Relaxed point defects in SrCaSSe (R3m)

Each is one defect in a periodic cell, named by the atoms that it adds and removes. Nearby atoms may have rearranged, and its site needn't be the most stable one. Unless it was free, the lattice is the bulk crystal's, which may come from another functional.

Se in place of one Sr atom (Ca12S12Se13Sr11, charge -3, atomic moments summing to 0.7 μB), relaxed in r2SCAN:
48
Lattice="-8.4631 2.4431 -6.9222 -2.1158 -8.5508 -6.9222 -10.5789 1.2215 6.9222" pbc="T T T"
Ca -10.57 -3.689 -10.25
S -6.365 -6.097 -8.691
S -10.552 -6.115 -8.618
S -12.739 -2.496 -8.593
S -8.434 -2.441 -8.634
Sr -17.018 -4.901 -6.864
Sr -12.699 -4.898 -6.891
Sr -8.432 -4.92 -6.915
Sr -14.785 -1.196 -6.893
Sr -10.525 -1.233 -6.876
Sr -6.361 -1.176 -6.898
Se -10.549 -3.7 -5.054
Se -6.368 -3.735 -5.088
Se -12.649 0.075 -5.057
Se -8.425 -7.341 -5.038
Se -14.801 -3.651 -5.03
Se -8.449 -0.066 -4.952
Se -18.993 -3.628 -4.937
Se -4.331 -7.269 -4.72
Ca -4.37 -2.58 -3.417
Ca -12.657 -2.28 -3.4
Ca -6.367 1.231 -3.369
Ca -14.743 -6.116 -3.277
Ca -6.404 -6.123 -3.256
Ca -8.466 -2.451 -3.325
Ca -16.912 -2.439 -3.303
Ca -14.764 1.22 -3.323
Ca -10.513 1.245 -3.322
Ca -10.656 -6.151 -3.21
S -12.436 -4.427 -1.934
S -2.42 -1.687 -1.932
S -16.747 2.349 -1.815
S -8.459 -4.884 -1.692
S -14.797 -1.245 -1.723
S -10.526 -1.154 -1.703
S -6.341 -1.227 -1.725
S -12.707 2.409 -1.657
Se -13.527 -6.905 -0.904
Sr -3.905 0.019 -0.051
Sr -14.636 -3.961 -0.03
Sr -12.701 -0.049 0.034
Sr -8.406 -0.007 0.04
Sr -10.557 -3.684 0.072
Se -12.691 -2.491 1.883
Se -8.442 -2.426 1.923
Se -14.803 1.2 1.913
Se -10.571 1.206 1.891
Ca -10.599 -1.114 3.742

Se in place of one Ca atom (Ca11S12Se13Sr12, charge +2), loosely relaxed in r2SCAN:
48
Lattice="-8.4631 2.4431 -6.9222 -2.1158 -8.5508 -6.9222 -10.5789 1.2215 6.9222" pbc="T T T"
Ca -10.576 -3.668 -10.278
S -10.573 -6.108 -8.661
S -6.344 -6.12 -8.653
S -12.682 -2.438 -8.654
S -8.468 -2.435 -8.651
Sr -12.718 -4.878 -6.967
Sr -8.435 -4.873 -6.967
Sr -10.577 -1.186 -6.954
Sr -21.148 -4.882 -6.92
Sr -16.927 -4.877 -6.924
Sr -4.23 -4.89 -6.901
Sr -14.813 -1.226 -6.907
Sr -6.345 -1.225 -6.898
Se -4.27 -7.33 -5.044
Se -19.045 -3.67 -5.034
Se -14.799 -3.667 -5.04
Se -6.35 -3.671 -5.038
Se -12.696 -0.004 -5.046
Se -8.478 -0.038 -5.046
Se -10.569 -3.92 -4.852
Se -8.677 -7.199 -4.848
Se -10.575 -6.12 -3.469
Ca -16.931 -2.447 -3.354
Ca -4.222 -2.44 -3.358
Ca -6.347 1.221 -3.357
Ca -14.835 -6.079 -3.314
Ca -6.311 -6.082 -3.309
Ca -12.729 -2.439 -3.314
Ca -8.421 -2.434 -3.31
Ca -14.819 1.18 -3.315
Ca -10.574 1.221 -3.346
S -12.61 -4.939 -1.833
S -8.547 -4.94 -1.848
S -10.585 -1.219 -1.754
S -2.113 -1.223 -1.754
S -12.693 2.43 -1.753
S -16.925 2.555 -1.844
S -14.814 -1.225 -1.735
S -6.335 -1.219 -1.732
Sr -10.57 -3.676 -0.004
Sr -12.716 -0.016 -0.044
Sr -8.466 -0.031 -0.047
Sr -4.196 -0.023 -0.036
Se -12.669 -2.412 1.873
Se -8.457 -2.435 1.882
Se -14.767 1.224 1.871
Se -10.353 1.348 2.073
Ca -10.567 -1.261 3.606

Se in place of one Ca atom (Ca11S12Se13Sr12, charge -4), relaxed in r2SCAN:
48
Lattice="-8.4631 2.4431 -6.9222 -2.1158 -8.5508 -6.9222 -10.5789 1.2215 6.9222" pbc="T T T"
Ca -10.568 -3.663 -10.271
S -10.616 -6.119 -8.659
S -6.46 -6.073 -8.667
S -8.497 -2.537 -8.667
S -12.59 -2.422 -8.677
Sr -17.094 -4.77 -7.19
Sr -12.699 -4.882 -6.859
Sr -10.519 -1.165 -6.94
Sr -8.563 -4.932 -6.834
Sr -4.385 -4.824 -6.812
Sr -6.379 -1.364 -6.813
Sr -14.62 -1.1 -6.789
Se -8.373 -7.404 -5.122
Se -14.876 -3.647 -5.101
Se -10.61 -3.531 -5.126
Se -4.185 -7.329 -5.032
Se -19.053 -3.659 -4.982
Se -6.422 -3.695 -4.953
Se -12.599 0.068 -4.966
Se -8.454 0.056 -5.029
Ca -14.824 -6.061 -3.396
Ca -6.351 1.245 -3.353
Ca -6.388 -6.11 -3.302
Ca -12.725 -2.52 -3.336
Ca -8.501 -2.474 -3.299
Ca -16.95 -2.446 -3.339
Ca -4.236 -2.43 -3.333
Ca -14.9 1.252 -3.335
Ca -10.548 1.25 -3.333
Se -10.539 -6.061 -2.131
S -14.843 -1.227 -1.766
S -10.589 -1.21 -1.764
S -2.117 -1.211 -1.814
S -6.291 -1.125 -1.752
S -12.698 2.447 -1.766
S -13.277 -4.621 -1.706
S -7.87 -4.542 -1.665
S -16.996 1.834 -1.705
Sr -12.515 -7.214 -0.322
Sr -10.577 -3.843 -0.256
Sr -12.747 -0.015 -0.039
Sr -4.164 0.043 -0.018
Sr -8.472 0.012 0.065
Se -8.488 -2.49 1.822
Se -10.694 1.168 1.779
Se -12.712 -2.464 1.86
Se -14.845 1.235 1.86
Ca -10.552 -1.235 3.525

Se in place of one Ca atom (Ca11S12Se13Sr12, charge -3, atomic moments summing to 0.6 μB), relaxed in r2SCAN:
48
Lattice="-8.4631 2.4431 -6.9222 -2.1158 -8.5508 -6.9222 -10.5789 1.2215 6.9222" pbc="T T T"
Ca -10.586 -3.668 -10.267
S -10.62 -6.119 -8.659
S -6.449 -6.085 -8.68
S -8.498 -2.519 -8.683
S -12.631 -2.426 -8.679
Sr -17.054 -4.818 -7.111
Sr -12.703 -4.889 -6.857
Sr -6.392 -1.344 -6.85
Sr -10.535 -1.167 -6.947
Sr -8.554 -4.927 -6.845
Sr -4.374 -4.846 -6.846
Sr -14.652 -1.122 -6.802
Se -8.373 -7.405 -5.122
Se -14.874 -3.655 -5.085
Se -10.613 -3.53 -5.136
Se -4.183 -7.342 -5.045
Se -19.059 -3.663 -5
Se -6.416 -3.692 -4.971
Se -12.626 0.047 -4.972
Se -8.461 0.057 -5.044
Ca -14.838 -6.081 -3.395
Ca -6.375 -6.135 -3.332
Ca -16.956 -2.452 -3.343
Ca -12.714 -2.527 -3.34
Ca -8.519 -2.462 -3.326
Ca -4.247 -2.437 -3.34
Ca -10.557 1.242 -3.338
Ca -6.368 1.232 -3.347
Ca -14.892 1.254 -3.342
Se -10.286 -5.859 -2.191
S -14.846 -1.234 -1.767
S -10.593 -1.218 -1.762
S -6.316 -1.163 -1.754
S -2.114 -1.209 -1.808
S -12.709 2.444 -1.764
S -13.18 -4.716 -1.699
S -7.96 -4.609 -1.659
S -17.013 1.97 -1.701
Sr -12.521 -7.217 -0.268
Sr -10.598 -3.764 -0.156
Sr -12.738 -0.011 -0.028
Sr -4.175 0.027 -0.021
Sr -8.477 0.016 0.068
Se -8.489 -2.483 1.841
Se -10.681 1.174 1.816
Se -12.724 -2.465 1.862
Se -14.858 1.23 1.856
Ca -10.571 -1.235 3.53

Sr in place of one S atom (Ca12S11Se12Sr13, charge +2), loosely relaxed in r2SCAN:
48
Lattice="-8.4631 2.4431 -6.9222 -2.1158 -8.5508 -6.9222 -10.5789 1.2215 6.9222" pbc="T T T"
Ca -10.524 -3.053 -10.27
Sr -10.621 -6.11 -10.019
S -12.679 -2.418 -8.653
S -6.283 -6.123 -8.608
S -8.444 -2.373 -8.611
Sr -16.947 -4.878 -6.913
Sr -10.577 -1.215 -6.858
Sr -8.435 -4.868 -6.815
Sr -12.714 -4.848 -6.823
Se -12.889 -0.112 -5.122
Se -8.436 -7.34 -4.992
Se -14.871 -3.689 -5.01
Se -10.576 -3.634 -4.988
Se -6.319 -3.647 -4.993
Se -4.182 -7.352 -4.906
Se -19.103 -3.696 -4.87
Se -8.461 0.068 -4.889
Ca -11.121 0.898 -3.399
Ca -14.72 -6.114 -3.312
Ca -10.565 -6.1 -3.339
Ca -6.362 -6.098 -3.302
Ca -12.76 -2.532 -3.315
Ca -8.462 -2.461 -3.301
Ca -16.909 -2.431 -3.269
Ca -4.226 -2.433 -3.301
Ca -5.807 0.957 -3.341
Ca -14.919 1.214 -3.32
S -10.58 -1.264 -1.76
S -12.725 2.467 -1.765
S -12.69 -4.897 -1.705
S -8.502 -4.908 -1.74
S -14.805 -1.211 -1.728
S -6.321 -1.229 -1.727
S -2.119 -1.225 -1.712
S -16.931 2.456 -1.703
Sr -12.613 0.052 -0.063
Sr -10.582 -3.685 0.009
Sr -6.443 -3.717 -0.037
Sr -14.789 -3.634 0.028
Sr -16.896 0.009 0.033
Sr -8.441 -0.034 0.093
Sr -4.23 -0.005 0.058
Se -12.666 -2.265 1.805
Se -14.648 1.164 1.805
Se -8.516 -2.48 1.914
Se -10.544 1.244 1.905
Ca -10.535 -1.128 3.61
Sr -10.58 1.22 6.892

Sr in place of one S atom (Ca12S11Se12Sr13, charge +4), loosely relaxed in r2SCAN:
48
Lattice="-8.4631 2.4431 -6.9222 -2.1158 -8.5508 -6.9222 -10.5789 1.2215 6.9222" pbc="T T T"
Ca -10.519 -3.003 -10.363
Sr -10.648 -6.106 -9.957
S -12.631 -2.497 -8.656
S -6.385 -6.125 -8.583
S -8.492 -2.459 -8.58
Sr -16.949 -4.891 -6.937
Sr -10.589 -1.215 -6.874
Sr -8.276 -4.778 -6.67
Sr -12.878 -4.746 -6.702
Se -12.935 -0.139 -5.165
Se -8.461 -7.334 -5.043
Se -14.944 -3.664 -4.964
Se -10.579 -3.656 -5.042
Se -4.131 -7.376 -4.852
Se -6.256 -3.607 -4.934
Se -19.171 -3.733 -4.783
Se -8.46 0.129 -4.828
Ca -11.152 0.878 -3.511
Ca -5.777 0.941 -3.434
Ca -14.722 -6.123 -3.317
Ca -10.562 -6.096 -3.346
Ca -6.345 -6.102 -3.302
Ca -12.777 -2.52 -3.316
Ca -8.46 -2.446 -3.296
Ca -4.175 -2.412 -3.298
Ca -14.917 1.189 -3.321
Ca -16.947 -2.455 -3.219
S -8.507 -4.913 -1.753
S -10.514 -1.175 -1.773
S -12.601 2.482 -1.779
S -12.7 -4.891 -1.722
S -14.807 -1.216 -1.733
S -6.355 -1.159 -1.731
S -2.107 -1.217 -1.717
S -16.932 2.445 -1.722
Sr -6.456 -3.731 -0.065
Sr -12.604 0.06 -0.108
Sr -10.598 -3.684 -0.015
Sr -14.779 -3.631 0.018
Sr -16.88 0.015 0.019
Sr -4.23 -0.011 0.049
Sr -8.436 -0.226 0.207
Se -12.655 -2.22 1.761
Se -14.61 1.153 1.771
Se -10.502 1.268 1.83
Se -8.529 -2.556 1.957
Ca -10.548 -1.126 3.602
Sr -10.578 1.227 6.871

Sr in place of one S atom (Ca12S11Se12Sr13, charge +3, atomic moments summing to 0.2 μB), loosely relaxed in r2SCAN:
48
Lattice="-8.4631 2.4431 -6.9222 -2.1158 -8.5508 -6.9222 -10.5789 1.2215 6.9222" pbc="T T T"
Ca -10.53 -3.025 -10.308
Sr -10.615 -6.116 -10.033
S -12.662 -2.449 -8.653
S -6.331 -6.122 -8.596
S -8.468 -2.417 -8.596
Sr -16.944 -4.89 -6.918
Sr -10.588 -1.213 -6.858
Sr -12.755 -4.818 -6.783
Sr -8.397 -4.847 -6.759
Se -12.911 -0.123 -5.139
Se -8.443 -7.34 -5.002
Se -14.886 -3.685 -4.999
Se -10.579 -3.639 -5.002
Se -6.306 -3.639 -4.977
Se -4.159 -7.363 -4.87
Se -8.459 0.088 -4.863
Se -19.126 -3.709 -4.829
Ca -11.143 0.894 -3.451
Ca -5.78 0.946 -3.383
Ca -14.722 -6.117 -3.316
Ca -10.561 -6.096 -3.337
Ca -6.362 -6.097 -3.301
Ca -12.765 -2.524 -3.319
Ca -8.462 -2.46 -3.3
Ca -16.916 -2.434 -3.26
Ca -4.211 -2.43 -3.304
Ca -14.917 1.205 -3.32
S -10.546 -1.212 -1.765
S -12.668 2.47 -1.767
S -12.696 -4.891 -1.712
S -8.505 -4.908 -1.736
S -14.807 -1.216 -1.731
S -6.335 -1.193 -1.73
S -2.117 -1.221 -1.712
S -16.933 2.448 -1.71
Sr -12.615 0.05 -0.077
Sr -10.592 -3.675 0.004
Sr -6.445 -3.72 -0.041
Sr -14.787 -3.632 0.027
Sr -16.889 0.008 0.029
Sr -8.436 -0.083 0.137
Sr -4.23 -0.01 0.063
Se -12.666 -2.247 1.788
Se -14.631 1.153 1.79
Se -8.519 -2.495 1.923
Se -10.532 1.251 1.886
Ca -10.543 -1.134 3.605
Sr -10.578 1.225 6.876

Sr in place of one S atom (Ca12S11Se12Sr13, charge +1, atomic moments summing to 0.3 μB), loosely relaxed in r2SCAN:
48
Lattice="-8.4631 2.4431 -6.9222 -2.1158 -8.5508 -6.9222 -10.5789 1.2215 6.9222" pbc="T T T"
Ca -10.57 -3.048 -10.199
Sr -10.551 -6.088 -9.989
S -12.75 -2.35 -8.652
S -6.22 -6.114 -8.624
S -8.408 -2.328 -8.626
Sr -16.959 -4.887 -6.89
Sr -8.477 -4.893 -6.915
Sr -12.686 -4.849 -6.931
Sr -10.595 -1.225 -6.857
Sr -6.312 -1.209 -6.881
Se -12.864 -0.095 -5.087
Se -8.459 -7.329 -5.003
Se -14.836 -3.7 -5.025
Se -10.58 -3.658 -5.003
Se -6.352 -3.666 -5.034
Se -4.172 -7.356 -4.882
Se -19.087 -3.686 -4.874
Se -8.459 0.069 -4.88
Ca -14.71 -6.117 -3.317
Ca -10.569 -6.1 -3.332
Ca -6.383 -6.087 -3.31
Ca -12.742 -2.531 -3.321
Ca -8.465 -2.482 -3.312
Ca -16.887 -2.418 -3.286
Ca -4.245 -2.449 -3.311
Ca -11.096 0.925 -3.32
Ca -5.811 0.922 -3.272
Ca -14.913 1.23 -3.321
S -10.608 -1.32 -1.753
S -12.798 2.472 -1.754
S -12.688 -4.902 -1.701
S -8.504 -4.908 -1.723
S -6.297 -1.315 -1.729
S -14.797 -1.21 -1.73
S -2.123 -1.224 -1.708
S -16.94 2.461 -1.7
Sr -12.611 0.051 -0.051
Sr -10.597 -3.69 0.031
Sr -6.427 -3.709 -0.003
Sr -14.783 -3.636 0.04
Sr -8.43 -0.008 -0.007
Sr -4.243 -0.01 0.066
Se -12.673 -2.265 1.824
Se -14.649 1.154 1.826
Se -8.508 -2.444 1.897
Se -10.529 1.253 1.889
Ca -10.539 -1.125 3.605
Sr -10.586 1.22 6.888

Sr in place of one Se atom (Ca12S12Se11Sr13, charge +2), loosely relaxed in r2SCAN:
48
Lattice="-8.4631 2.4431 -6.9222 -2.1158 -8.5508 -6.9222 -10.5789 1.2215 6.9222" pbc="T T T"
Sr -8.363 -4.857 -10.757
Ca -11.082 -3.442 -10.206
S -10.47 -6.052 -8.875
S -6.43 -6.053 -8.829
S -8.453 -2.553 -8.842
S -12.843 -2.392 -8.6
Sr -16.941 -4.909 -7.027
Sr -12.701 -4.894 -6.915
Sr -8.456 -4.884 -6.909
Sr -14.894 -1.275 -6.861
Sr -10.608 -1.221 -6.934
Se -8.473 -7.328 -5.085
Se -4.266 -7.331 -5.094
Se -10.583 -3.677 -5.087
Se -6.335 -3.658 -5.068
Se -12.71 -0.012 -5.059
Se -8.483 -0.034 -5.093
Se -14.836 -3.694 -5.023
Ca -14.815 -6.116 -3.37
Ca -10.592 -6.115 -3.352
Ca -6.429 -6.102 -3.373
Ca -8.501 -2.526 -3.371
Ca -12.601 -2.433 -3.365
Ca -4.237 -2.447 -3.364
Ca -10.593 1.213 -3.4
Ca -14.75 1.298 -3.368
Ca -6.415 0.655 -3.275
Ca -16.391 -2.125 -3.215
S -12.73 -4.87 -1.807
S -8.491 -4.905 -1.797
S -10.536 -1.2 -1.773
S -2.135 -1.236 -1.778
S -16.93 2.402 -1.809
S -12.653 2.468 -1.774
S -6.376 -1.387 -1.672
S -14.622 -1.112 -1.65
Sr -10.603 -3.669 -0.097
Sr -14.797 -3.67 -0.02
Sr -16.923 0.013 -0.02
Sr -12.614 0.047 0.046
Sr -8.473 -0.002 0.01
Sr -4.243 -0.028 -0.01
Se -12.695 -2.465 1.876
Se -8.493 -2.446 1.895
Se -14.835 1.239 1.879
Se -10.552 1.238 1.88
Ca -10.587 -1.222 3.548
Sr -10.569 1.227 6.828

Sr in place of one Se atom (Ca12S12Se11Sr13, charge +4), loosely relaxed in r2SCAN:
48
Lattice="-8.4631 2.4431 -6.9222 -2.1158 -8.5508 -6.9222 -10.5789 1.2215 6.9222" pbc="T T T"
Sr -8.403 -4.859 -10.687
Ca -11.115 -3.405 -10.119
S -10.409 -6.012 -8.935
S -6.491 -6.026 -8.881
S -8.461 -2.613 -8.884
S -12.877 -2.377 -8.563
Sr -16.781 -4.999 -7.147
Sr -12.708 -4.883 -6.881
Sr -8.46 -4.886 -6.859
Sr -10.612 -1.216 -6.908
Sr -14.904 -1.277 -6.828
Se -8.461 -7.34 -5.069
Se -4.145 -7.325 -5.114
Se -10.586 -3.66 -5.068
Se -6.336 -3.66 -5.069
Se -12.704 -0.008 -5.053
Se -8.413 0.069 -5.113
Se -14.948 -3.704 -5.019
Ca -14.836 -6.114 -3.386
Ca -10.588 -6.114 -3.358
Ca -6.416 -6.092 -3.376
Ca -8.482 -2.515 -3.376
Ca -4.269 -2.467 -3.366
Ca -12.616 -2.41 -3.372
Ca -10.555 1.233 -3.427
Ca -14.741 1.271 -3.374
Ca -6.389 0.622 -3.195
Ca -16.381 -2.13 -3.138
S -12.702 -4.885 -1.761
S -2.195 -1.269 -1.835
S -10.521 -1.138 -1.817
S -16.928 2.433 -1.762
S -12.592 2.449 -1.817
S -8.531 -4.928 -1.733
S -6.379 -1.417 -1.64
S -14.596 -1.1 -1.632
Sr -10.601 -3.485 -0.224
Sr -14.789 -3.66 -0.013
Sr -16.91 0.013 -0.014
Sr -8.465 -0.015 0.041
Sr -4.242 -0.036 0.015
Sr -12.6 0.053 0.056
Se -12.652 -2.544 1.866
Se -8.563 -2.545 1.903
Se -10.551 1.235 1.897
Se -14.876 1.306 1.866
Ca -10.595 -1.243 3.535
Sr -10.731 1.131 6.67

Sr in place of one Se atom (Ca12S12Se11Sr13, charge +3, atomic moments summing to 0.2 μB), loosely relaxed in r2SCAN:
48
Lattice="-8.4631 2.4431 -6.9222 -2.1158 -8.5508 -6.9222 -10.5789 1.2215 6.9222" pbc="T T T"
Sr -8.411 -4.862 -10.718
Ca -11.112 -3.406 -10.157
S -10.437 -6.028 -8.918
S -6.472 -6.037 -8.877
S -8.462 -2.59 -8.879
S -12.863 -2.376 -8.576
Sr -16.904 -4.924 -7.062
Sr -12.715 -4.89 -6.9
Sr -8.456 -4.885 -6.877
Sr -10.605 -1.209 -6.918
Sr -14.899 -1.275 -6.841
Se -8.467 -7.337 -5.084
Se -4.199 -7.327 -5.097
Se -10.586 -3.667 -5.085
Se -6.331 -3.658 -5.071
Se -12.704 -0.009 -5.053
Se -8.444 0.024 -5.096
Se -14.892 -3.696 -5.022
Ca -14.819 -6.115 -3.382
Ca -10.589 -6.115 -3.365
Ca -6.426 -6.096 -3.376
Ca -8.489 -2.523 -3.375
Ca -4.245 -2.452 -3.361
Ca -12.608 -2.425 -3.369
Ca -10.582 1.218 -3.398
Ca -14.749 1.285 -3.37
Ca -16.385 -2.131 -3.181
Ca -6.389 0.624 -3.233
S -12.724 -4.872 -1.797
S -8.501 -4.91 -1.784
S -10.53 -1.197 -1.786
S -2.145 -1.24 -1.798
S -16.926 2.408 -1.798
S -12.647 2.47 -1.786
S -6.37 -1.405 -1.652
S -14.61 -1.107 -1.643
Sr -10.598 -3.63 -0.139
Sr -14.797 -3.665 -0.02
Sr -16.919 0.009 -0.019
Sr -8.474 -0.019 0.022
Sr -4.232 -0.032 0.005
Sr -12.599 0.053 0.045
Se -12.677 -2.502 1.869
Se -8.528 -2.5 1.899
Se -10.547 1.237 1.882
Se -14.851 1.264 1.869
Ca -10.588 -1.227 3.539
Sr -10.608 1.202 6.764

Ca in place of one S atom (Ca13S11Se12Sr12, charge +2), loosely relaxed in r2SCAN:
48
Lattice="-8.4631 2.4431 -6.9222 -2.1158 -8.5508 -6.9222 -10.5789 1.2215 6.9222" pbc="T T T"
Ca -10.591 -6.11 -10.269
Ca -10.541 -3.088 -10.197
S -6.26 -6.123 -8.6
S -12.698 -2.394 -8.636
S -8.434 -2.355 -8.6
Sr -16.949 -4.882 -6.897
Sr -12.697 -4.863 -6.897
Sr -8.451 -4.878 -6.879
Sr -4.205 -4.863 -6.879
Sr -6.314 -1.207 -6.88
Sr -10.582 -1.196 -6.844
Se -12.856 -0.091 -5.086
Se -8.447 -7.331 -5.019
Se -14.853 -3.696 -5.02
Se -6.338 -3.657 -5.006
Se -10.574 -3.646 -5.019
Se -4.161 -7.364 -4.873
Se -19.111 -3.7 -4.857
Se -8.46 0.083 -4.871
Ca -14.717 -6.111 -3.325
Ca -10.562 -6.095 -3.349
Ca -6.379 -6.093 -3.3
Ca -12.751 -2.528 -3.326
Ca -8.468 -2.476 -3.3
Ca -16.896 -2.423 -3.276
Ca -4.232 -2.444 -3.303
Ca -11.089 0.929 -3.319
Ca -5.836 0.967 -3.272
Ca -14.914 1.219 -3.325
S -12.687 -4.893 -1.712
S -8.502 -4.906 -1.728
S -10.596 -1.283 -1.745
S -14.811 -1.22 -1.723
S -6.307 -1.25 -1.713
S -2.118 -1.221 -1.717
S -16.931 2.459 -1.712
S -12.76 2.464 -1.746
Sr -10.59 -3.684 0.024
Sr -6.427 -3.711 -0.005
Sr -12.642 0.033 -0.034
Sr -8.447 -0.008 0.024
Sr -4.211 -0.011 0.079
Se -12.672 -2.299 1.835
Se -14.675 1.172 1.838
Se -8.512 -2.461 1.9
Se -10.537 1.249 1.877
Ca -10.537 -1.133 3.595
Sr -10.582 1.225 6.854

Ca in place of one S atom (Ca13S11Se12Sr12, charge +4), relaxed in r2SCAN:
48
Lattice="-8.4631 2.4431 -6.9222 -2.1158 -8.5508 -6.9222 -10.5789 1.2215 6.9222" pbc="T T T"
Ca -10.618 -6.11 -10.362
Ca -10.529 -3.014 -10.297
S -6.355 -6.123 -8.577
S -12.652 -2.469 -8.638
S -8.479 -2.433 -8.574
Sr -16.948 -4.891 -6.927
Sr -10.592 -1.205 -6.858
Sr -12.862 -4.762 -6.731
Sr -8.291 -4.785 -6.703
Se -12.911 -0.123 -5.136
Se -8.458 -7.329 -5.046
Se -14.931 -3.668 -4.968
Se -10.575 -3.657 -5.046
Se -6.272 -3.616 -4.942
Se -4.142 -7.372 -4.847
Se -19.149 -3.721 -4.79
Se -8.459 0.111 -4.83
Ca -10.56 -6.093 -3.352
Ca -11.148 0.886 -3.437
Ca -5.777 0.94 -3.373
Ca -14.723 -6.118 -3.321
Ca -6.363 -6.093 -3.287
Ca -12.769 -2.52 -3.319
Ca -8.463 -2.465 -3.284
Ca -4.192 -2.42 -3.296
Ca -14.915 1.196 -3.32
Ca -16.923 -2.44 -3.214
S -10.534 -1.204 -1.757
S -12.649 2.479 -1.761
S -12.696 -4.886 -1.723
S -8.51 -4.913 -1.743
S -14.801 -1.215 -1.725
S -6.347 -1.18 -1.716
S -2.112 -1.222 -1.722
S -16.928 2.449 -1.722
Sr -12.618 0.051 -0.075
Sr -10.595 -3.681 -0.006
Sr -6.454 -3.727 -0.04
Sr -14.777 -3.629 0.026
Sr -16.875 0.015 0.024
Sr -4.224 -0.017 0.06
Sr -8.443 -0.207 0.187
Se -12.659 -2.248 1.789
Se -14.63 1.161 1.794
Se -10.507 1.266 1.835
Se -8.527 -2.544 1.953
Ca -10.542 -1.131 3.597
Sr -10.58 1.226 6.811

Ca in place of one S atom (Ca13S11Se12Sr12, charge +3, atomic moments summing to 0.2 μB), relaxed in r2SCAN:
48
Lattice="-8.4631 2.4431 -6.9222 -2.1158 -8.5508 -6.9222 -10.5789 1.2215 6.9222" pbc="T T T"
Ca -10.59 -6.112 -10.342
Ca -10.541 -3.054 -10.237
S -6.301 -6.123 -8.585
S -12.684 -2.421 -8.636
S -8.454 -2.392 -8.586
Sr -16.949 -4.89 -6.905
Sr -12.758 -4.821 -6.831
Sr -8.392 -4.843 -6.804
Sr -10.591 -1.199 -6.846
Se -12.878 -0.103 -5.103
Se -8.452 -7.33 -5.029
Se -14.874 -3.686 -5.005
Se -10.577 -3.65 -5.029
Se -6.318 -3.646 -4.985
Se -4.152 -7.366 -4.85
Se -19.122 -3.708 -4.825
Se -8.456 0.09 -4.849
Ca -11.115 0.913 -3.368
Ca -14.725 -6.112 -3.329
Ca -10.557 -6.092 -3.348
Ca -6.38 -6.09 -3.294
Ca -12.756 -2.521 -3.324
Ca -8.467 -2.478 -3.295
Ca -16.901 -2.427 -3.258
Ca -4.221 -2.435 -3.304
Ca -5.802 0.951 -3.313
Ca -14.912 1.212 -3.324
S -12.693 -4.89 -1.719
S -8.503 -4.907 -1.725
S -14.809 -1.217 -1.728
S -10.568 -1.246 -1.748
S -6.325 -1.22 -1.714
S -2.116 -1.22 -1.719
S -16.931 2.451 -1.719
S -12.712 2.468 -1.748
Sr -10.595 -3.68 0.016
Sr -6.435 -3.713 -0.012
Sr -14.781 -3.629 0.036
Sr -16.883 0.012 0.036
Sr -12.641 0.034 -0.046
Sr -8.441 -0.084 0.092
Sr -4.219 -0.019 0.076
Se -12.67 -2.28 1.818
Se -14.658 1.164 1.819
Se -8.516 -2.485 1.918
Se -10.526 1.255 1.864
Ca -10.543 -1.139 3.593
Sr -10.577 1.225 6.827

Ca in place of one S atom (Ca13S11Se12Sr12, charge +1, atomic moments summing to 0.3 μB), relaxed in r2SCAN:
48
Lattice="-8.4631 2.4431 -6.9222 -2.1158 -8.5508 -6.9222 -10.5789 1.2215 6.9222" pbc="T T T"
Ca -10.567 -3.082 -10.167
Ca -10.563 -6.097 -10.133
S -6.212 -6.119 -8.62
S -12.746 -2.336 -8.641
S -8.407 -2.318 -8.622
Sr -8.481 -4.895 -6.97
Sr -12.698 -4.848 -6.964
Sr -16.949 -4.881 -6.879
Sr -4.213 -4.866 -6.867
Sr -14.891 -1.266 -6.912
Sr -6.324 -1.211 -6.867
Sr -10.578 -1.203 -6.846
Se -12.848 -0.086 -5.077
Se -8.458 -7.324 -5.03
Se -14.84 -3.696 -5.024
Se -10.574 -3.659 -5.029
Se -6.363 -3.671 -5.03
Se -4.159 -7.364 -4.852
Se -8.459 0.082 -4.852
Se -19.103 -3.696 -4.847
Ca -10.559 -6.093 -3.352
Ca -14.711 -6.112 -3.336
Ca -6.385 -6.089 -3.306
Ca -12.743 -2.533 -3.331
Ca -8.467 -2.483 -3.307
Ca -16.888 -2.418 -3.283
Ca -4.245 -2.449 -3.32
Ca -11.066 0.941 -3.295
Ca -14.914 1.231 -3.332
Ca -5.838 0.943 -3.242
S -12.803 2.462 -1.751
S -12.683 -4.905 -1.702
S -8.506 -4.909 -1.719
S -10.618 -1.321 -1.749
S -6.282 -1.317 -1.718
S -14.804 -1.214 -1.725
S -2.114 -1.218 -1.72
S -16.939 2.468 -1.702
Sr -10.587 -3.684 0.042
Sr -12.631 0.039 -0.033
Sr -8.433 -0.018 -0.041
Sr -4.217 -0.005 0.078
Se -12.677 -2.289 1.832
Se -14.67 1.163 1.832
Se -8.506 -2.449 1.898
Se -10.523 1.256 1.867
Ca -10.536 -1.129 3.586
Sr -10.591 1.217 6.902
